Relaxed surfaces of AuCoO2 (R-3m)

Miller indices refer to the conventional cell with roughly a = 2.9 Å, c = 17.8 Å. A slab's termination, or an adsorbate's site, needn't be the most stable one. Unless it was free, the lattice is the bulk crystal's, which may come from another functional.

A (01-12) slab (6 Au, 6 Co and 12 O atoms), relaxed in r2SCAN:
24
Lattice="2.8831 0 0 0 6.3078 0 0 0 27.3677" pbc="T T F"
O 0 3.055 7.231
Au 0 5.064 7.625
Co 1.442 1.998 7.751
O 0 0.772 8.169
O 1.442 2.321 9.56
Co 0 1.184 10.069
Au 1.442 4.359 10.063
O 1.442 0.059 10.621
O 0 1.651 11.926
Co 1.442 0.521 12.479
Au 0 3.675 12.478
O 0 5.698 13.032
O 1.442 0.988 14.336
Au 1.442 3.01 14.889
Co 0 6.165 14.888
O 1.442 5.034 15.441
O 0 0.319 16.747
Au 0 2.326 17.305
Co 1.442 5.502 17.299
O 0 4.365 17.808
O 1.442 5.914 19.198
Co 0 4.687 19.617
Au 1.442 1.621 19.742
O 1.442 3.63 20.137

A (11-20) slab (8 Au, 8 Co and 16 O atoms), relaxed in r2SCAN:
32
Lattice="4.9936 0 0 1.6645 6.0842 0 0 0 24.3107" pbc="T T F"
Au 0 0 7.139
O 4.894 2.056 7.154
O 1.764 4.028 7.154
Co 3.329 3.042 7.267
Au 2.497 0 8.486
Co 0.832 3.042 8.511
O 2.469 2.099 8.565
O 4.189 3.985 8.565
Au 0 0 10.002
O 4.991 2.093 9.996
Co 3.329 3.042 10.014
O 1.667 3.992 9.996
Au 2.497 0 11.422
O 2.496 2.097 11.435
Co 0.832 3.042 11.426
O 4.162 3.987 11.435
Au 0 0 12.889
O 4.992 2.097 12.876
Co 3.329 3.042 12.885
O 1.666 3.987 12.876
Au 2.497 0 14.309
O 2.495 2.093 14.315
Co 0.832 3.042 14.296
O 4.164 3.992 14.315
O 4.966 2.099 15.746
O 1.693 3.985 15.746
Au 0 0 15.825
Co 3.329 3.042 15.8
Co 0.832 3.042 17.044
Au 2.497 0 17.172
O 2.397 2.056 17.157
O 4.261 4.028 17.157

A (01-15) slab (14 Au, 14 Co and 28 O atoms), relaxed in r2SCAN:
56
Lattice="2.8831 0 0 0 14.7423 0 0 0 28.6461" pbc="T T F"
Au 0 14.657 7.132
O 0 4.299 8.109
O 1.442 11.542 8.09
O 0 1.882 8.312
Co 1.442 3.132 8.302
Co 0 10.376 8.313
O 1.442 9.142 8.364
Au 0 6.029 9.144
Au 1.442 13.298 9.116
O 1.442 2.824 10.116
O 0 10.189 10.13
Co 0 1.574 10.19
Co 1.442 8.946 10.221
O 1.442 0.311 10.304
O 0 7.701 10.343
Au 1.442 4.581 11.248
Au 0 11.95 11.234
O 0 1.391 12.098
O 1.442 8.775 12.145
Co 1.442 0.15 12.241
Co 0 7.533 12.269
O 1.442 6.288 12.423
O 0 13.651 12.413
Au 0 3.134 13.284
Au 1.442 10.514 13.305
O 1.442 0.002 14.156
O 0 7.375 14.176
Co 1.442 6.123 14.323
Co 0 13.494 14.323
O 0 4.871 14.47
O 1.442 12.244 14.49
Au 1.442 1.733 15.341
Au 0 9.113 15.362
O 1.442 5.958 16.223
O 0 13.338 16.233
Co 0 4.714 16.377
Co 1.442 12.096 16.405
O 1.442 3.472 16.501
O 0 10.856 16.549
Au 0 0.297 17.412
Au 1.442 7.665 17.398
O 0 4.546 18.303
O 1.442 11.935 18.342
Co 1.442 3.3 18.425
O 0 2.058 18.516
O 1.442 9.422 18.53
Co 0 10.673 18.456
Au 0 6.218 19.502
Au 1.442 13.691 19.531
Co 0 1.87 20.333
O 1.442 3.104 20.283
Co 1.442 9.115 20.344
O 0 10.365 20.334
O 0 7.947 20.537
O 1.442 0.704 20.557
Au 0 12.332 21.514

A (01-18) slab (7 Au, 7 Co and 14 O atoms), relaxed in r2SCAN with the first 15 atoms held:
28
Lattice="2.8831 0 0 0 9.0193 0 0 0 26.147" pbc="T T F"
Co 0 0.823 10.479
Au 0 5.333 10.479
O 1.442 2.076 10.616
O 0 6.747 12.026
Au 1.442 3.49 12.163
Co 1.442 8 12.163
O 0 0.233 12.3
O 1.442 4.904 13.71
Au 0 1.647 13.847
Co 0 6.156 13.847
O 1.442 7.409 13.984
O 0 3.061 15.394
Co 1.442 4.313 15.531
Au 1.442 8.823 15.531
O 0 5.566 15.668
Au 0 8.494 7.741
Au 1.442 6.269 8.126
O 0 1.446 8.647
Co 1.442 2.68 8.906
O 0 3.859 9.011
O 1.442 8.614 10.377
O 1.442 1.25 16.996
Co 0 2.515 17.206
Au 0 6.951 17.224
O 1.442 3.724 17.316
O 0 8.407 18.625
Co 1.442 0.593 18.69
O 0 1.778 18.932
